Relaxed structures from a DFT study of these cases:
- Hf in place of one Ru atom in the top plane of the stepped Ru(10-15) surface
- Hf in place of one Ru atom 0.8 Å below the stepped Ru(10-15) surface
- Hf in place of one Ru atom 2.3 Å below the stepped Ru(10-15) surface
- Hf in place of one Ru atom 3.9 Å below the stepped Ru(10-15) surface

They can include metastable forms, forms that only their symmetry keeps from distorting, and reference structures, such as a clean host or a free molecule. Many lattices were held, and may come from another functional. Learned potentials proposed many of the starting structures, and made any amorphous part.

A slab (1 Hf and 77 Ru atoms), relaxed in rev-vdW-DF2 with the first 21 atoms held:
78
Lattice="12.5576 0 0 -0.8766 8.0795 0 0 0 23.3" pbc="T T F"
Ru 1.042 0.113 5.5
Ru 0.75 2.806 5.5
Ru 0.458 5.499 5.5
Ru 6.737 2.093 5.634
Ru 6.444 4.787 5.634
Ru 6.152 7.48 5.634
Ru 11.262 1.222 6.303
Ru 10.97 3.915 6.303
Ru 10.678 6.608 6.303
Ru 4.691 0.509 6.437
Ru 4.399 3.202 6.437
Ru 4.107 5.895 6.437
Ru 8.925 2.331 7.106
Ru 8.632 5.024 7.106
Ru 8.34 7.717 7.106
Ru 2.354 1.618 7.24
Ru 2.061 4.311 7.24
Ru 1.769 7.004 7.24
Ru 6.879 0.746 7.909
Ru 6.587 3.439 7.909
Ru 6.295 6.133 7.909
Ru 0.291 0.031 7.945
Ru 0.002 2.725 7.947
Ru -0.291 5.415 7.946
Ru 4.541 1.856 8.664
Ru 4.243 4.547 8.665
Ru 3.956 7.24 8.664
Ru 10.529 1.144 8.792
Ru 10.237 3.837 8.792
Ru 9.944 6.529 8.791
Ru 2.49 0.271 9.489
Ru 2.207 2.965 9.493
Ru 1.913 5.656 9.494
Ru 8.195 2.253 9.614
Ru 7.901 4.945 9.619
Ru 7.611 7.639 9.615
Ru -0.44 6.765 10.248
Ru 0.14 1.376 10.251
Ru -0.142 4.072 10.251
Ru 6.147 0.667 10.443
Ru 5.847 3.357 10.427
Ru 5.553 6.056 10.427
Ru 10.374 2.488 11.093
Ru 10.08 5.183 11.092
Ru 9.791 7.878 11.091
Ru 3.802 1.768 11.21
Ru 3.518 4.469 11.245
Ru 3.216 7.169 11.21
Ru 8.348 0.907 11.898
Ru 8.048 3.602 11.902
Ru 7.756 6.289 11.901
Ru 1.757 0.19 12.018
Ru 1.448 2.888 12.009
Ru 1.157 5.572 12.01
Ru 6.009 2.031 12.716
Ru 5.704 4.708 12.721
Ru 5.427 7.387 12.716
Ru 11.984 1.306 12.813
Ru 11.698 4 12.809
Ru 11.404 6.691 12.809
Ru 3.928 0.427 13.534
Ru 3.622 3.1 13.506
Ru 3.327 5.828 13.506
Ru 9.331 5.102 13.648
Ru 9.625 2.413 13.656
Ru 9.039 7.79 13.656
Ru 1.559 1.53 14.232
Ru 1.289 4.228 14.231
Ru 0.973 6.921 14.233
Ru 7.602 0.827 14.371
Ru 7.337 3.501 14.37
Ru 7.041 6.239 14.369
Ru 11.877 2.662 14.96
Ru 11.584 5.346 14.96
Ru 11.279 8.041 14.959
Ru 5.344 1.889 15.135
Ru 4.749 7.385 15.135
Hf 4.891 4.62 15.309

A slab (1 Hf and 77 Ru atoms), relaxed in rev-vdW-DF2 with the first 21 atoms held:
78
Lattice="12.5576 0 0 -0.8766 8.0795 0 0 0 23.3" pbc="T T F"
Ru 1.042 0.113 5.5
Ru 0.75 2.806 5.5
Ru 0.458 5.499 5.5
Ru 6.737 2.093 5.634
Ru 6.444 4.787 5.634
Ru 6.152 7.48 5.634
Ru 11.262 1.222 6.303
Ru 10.97 3.915 6.303
Ru 10.678 6.608 6.303
Ru 4.691 0.509 6.437
Ru 4.399 3.202 6.437
Ru 4.107 5.895 6.437
Ru 8.925 2.331 7.106
Ru 8.632 5.024 7.106
Ru 8.34 7.717 7.106
Ru 2.354 1.618 7.24
Ru 2.061 4.311 7.24
Ru 1.769 7.004 7.24
Ru 6.879 0.746 7.909
Ru 6.587 3.439 7.909
Ru 6.295 6.133 7.909
Ru 0.291 0.03 7.947
Ru 0 2.724 7.948
Ru -0.291 5.416 7.949
Ru 4.535 1.854 8.658
Ru 4.245 4.55 8.658
Ru 3.953 7.238 8.658
Ru 10.528 1.146 8.792
Ru 10.237 3.834 8.791
Ru 9.944 6.529 8.795
Ru 2.494 0.271 9.488
Ru 2.2 2.962 9.49
Ru 1.917 5.657 9.497
Ru 8.194 2.252 9.626
Ru 7.893 4.944 9.609
Ru 7.6 7.637 9.608
Ru 0.144 1.378 10.252
Ru -0.149 4.07 10.256
Ru -0.439 6.763 10.253
Ru 6.143 0.663 10.417
Ru 5.851 3.363 10.416
Ru 5.563 6.052 10.452
Ru 10.372 2.491 11.093
Ru 10.08 5.184 11.08
Ru 9.787 7.873 11.078
Ru 3.796 1.773 11.23
Ru 3.501 4.47 11.217
Ru 3.209 7.157 11.218
Ru 8.335 0.892 11.909
Ru 8.041 3.609 11.909
Ru 7.737 6.289 11.925
Ru 1.75 0.191 12.01
Ru 1.457 2.883 12.014
Ru 1.177 5.575 12.012
Ru 5.989 2.012 12.686
Ru 5.711 4.709 12.706
Ru 5.42 7.397 12.707
Ru 11.986 1.297 12.816
Ru 11.694 4.004 12.819
Ru 11.401 6.691 12.822
Ru 3.914 0.432 13.518
Ru 3.623 3.106 13.519
Ru 3.359 5.811 13.534
Ru 9.378 5.075 13.616
Ru 9.082 7.828 13.613
Ru 9.614 2.406 13.674
Ru 1.563 1.534 14.228
Ru 1.275 4.226 14.229
Ru 0.996 6.915 14.225
Ru 7.564 0.887 14.365
Ru 7.287 3.451 14.364
Hf 7.104 6.222 14.7
Ru 11.872 2.654 14.961
Ru 11.6 5.355 14.978
Ru 11.316 8.04 14.976
Ru 5.321 1.936 15.112
Ru 4.985 4.617 15.129
Ru 4.693 7.325 15.13

A slab (1 Hf and 77 Ru atoms), relaxed in rev-vdW-DF2 with the first 21 atoms held:
78
Lattice="12.5576 0 0 -0.8766 8.0795 0 0 0 23.3" pbc="T T F"
Ru 1.042 0.113 5.5
Ru 0.75 2.806 5.5
Ru 0.458 5.499 5.5
Ru 6.737 2.093 5.634
Ru 6.444 4.787 5.634
Ru 6.152 7.48 5.634
Ru 11.262 1.222 6.303
Ru 10.97 3.915 6.303
Ru 10.678 6.608 6.303
Ru 4.691 0.509 6.437
Ru 4.399 3.202 6.437
Ru 4.107 5.895 6.437
Ru 8.925 2.331 7.106
Ru 8.632 5.024 7.106
Ru 8.34 7.717 7.106
Ru 2.354 1.618 7.24
Ru 2.061 4.311 7.24
Ru 1.769 7.004 7.24
Ru 6.879 0.746 7.909
Ru 6.587 3.439 7.909
Ru 6.295 6.133 7.909
Ru 0.293 0.022 7.943
Ru -0.002 2.731 7.942
Ru -0.292 5.416 7.955
Ru 4.539 1.854 8.663
Ru 4.246 4.55 8.657
Ru 3.956 7.24 8.661
Ru 10.535 1.142 8.81
Ru 10.243 3.841 8.784
Ru 9.952 6.526 8.784
Ru 2.499 0.268 9.496
Ru 2.204 2.964 9.494
Ru 1.917 5.657 9.495
Ru 8.176 2.248 9.61
Ru 7.897 4.942 9.607
Ru 7.595 7.641 9.608
Ru 0.165 1.378 10.204
Ru -0.145 4.055 10.266
Ru -0.441 6.775 10.267
Ru 6.162 0.665 10.436
Ru 5.858 3.363 10.427
Ru 5.555 6.05 10.43
Ru 10.337 2.512 11.052
Ru 10.084 5.182 11.086
Ru 9.759 7.843 11.052
Ru 3.796 1.77 11.239
Ru 3.513 4.462 11.227
Ru 3.222 7.166 11.23
Ru 8.383 0.91 11.931
Ru 8.057 3.59 11.916
Ru 7.758 6.299 11.913
Ru 1.793 0.165 12.037
Ru 1.498 2.909 12.038
Ru 1.162 5.572 12.019
Ru 6.014 2.015 12.697
Ru 5.708 4.707 12.697
Ru 5.431 7.396 12.697
Ru 11.693 4.04 12.848
Ru 11.414 6.642 12.848
Hf 11.963 1.298 12.871
Ru 3.932 0.422 13.549
Ru 3.645 3.12 13.544
Ru 3.346 5.808 13.53
Ru 9.363 5.105 13.615
Ru 9.567 2.442 13.765
Ru 8.992 7.748 13.764
Ru 1.285 4.219 14.24
Ru 0.993 6.916 14.241
Ru 1.624 1.536 14.282
Ru 7.567 0.818 14.373
Ru 7.251 3.509 14.378
Ru 6.96 6.204 14.376
Ru 11.812 2.703 15.043
Ru 11.615 5.347 15.013
Ru 11.242 7.972 15.041
Ru 5.317 1.933 15.12
Ru 5.026 4.632 15.125
Ru 4.73 7.321 15.118

A slab (1 Hf and 77 Ru atoms), relaxed in rev-vdW-DF2 with the first 21 atoms held:
78
Lattice="12.5576 0 0 -0.8766 8.0795 0 0 0 23.3" pbc="T T F"
Ru 1.042 0.113 5.5
Ru 0.75 2.806 5.5
Ru 0.458 5.499 5.5
Ru 6.737 2.093 5.634
Ru 6.444 4.787 5.634
Ru 6.152 7.48 5.634
Ru 11.262 1.222 6.303
Ru 10.97 3.915 6.303
Ru 10.678 6.608 6.303
Ru 4.691 0.509 6.437
Ru 4.399 3.202 6.437
Ru 4.107 5.895 6.437
Ru 8.925 2.331 7.106
Ru 8.632 5.024 7.106
Ru 8.34 7.717 7.106
Ru 2.354 1.618 7.24
Ru 2.061 4.311 7.24
Ru 1.769 7.004 7.24
Ru 6.879 0.746 7.909
Ru 6.587 3.439 7.909
Ru 6.295 6.133 7.909
Ru -0.013 2.73 7.946
Ru -0.305 5.411 7.946
Ru 0.295 0.029 7.956
Ru 4.249 4.549 8.625
Ru 4.531 1.862 8.673
Ru 3.949 7.232 8.673
Ru 10.519 1.142 8.797
Ru 10.241 3.833 8.797
Ru 9.945 6.534 8.794
Ru 2.491 0.271 9.494
Ru 2.168 2.951 9.469
Ru 1.871 5.662 9.471
Ru 8.199 2.258 9.619
Ru 7.896 4.944 9.62
Ru 7.615 7.635 9.616
Ru 0.132 1.37 10.26
Ru -0.139 4.071 10.263
Ru -0.45 6.766 10.26
Ru 6.132 0.665 10.447
Ru 5.9 3.342 10.43
Ru 5.602 6.082 10.429
Ru 10.373 2.484 11.099
Ru 10.074 5.183 11.098
Ru 9.782 7.877 11.096
Ru 3.789 1.731 11.254
Hf 3.534 4.473 11.3
Ru 3.195 7.205 11.254
Ru 8.333 0.903 11.912
Ru 8.058 3.601 11.92
Ru 7.765 6.29 11.92
Ru 1.749 0.189 12.033
Ru 1.414 2.873 12.047
Ru 1.118 5.577 12.047
Ru 6.004 2.022 12.72
Ru 5.42 7.391 12.72
Ru 11.97 1.298 12.835
Ru 11.68 3.995 12.836
Ru 5.766 4.711 12.771
Ru 11.382 6.693 12.839
Ru 3.93 0.425 13.571
Ru 9.055 7.799 13.644
Ru 9.631 2.401 13.655
Ru 3.629 3.104 13.676
Ru 9.338 5.102 13.66
Ru 3.334 5.822 13.675
Ru 1.55 1.527 14.25
Ru 1.266 4.224 14.257
Ru 0.964 6.917 14.252
Ru 7.566 0.821 14.382
Ru 7.317 3.493 14.396
Ru 7.016 6.234 14.396
Ru 11.863 2.651 14.989
Ru 11.573 5.349 14.991
Ru 11.275 8.041 14.995
Ru 5.364 1.93 15.152
Ru 5.069 4.634 15.165
Ru 4.777 7.338 15.153
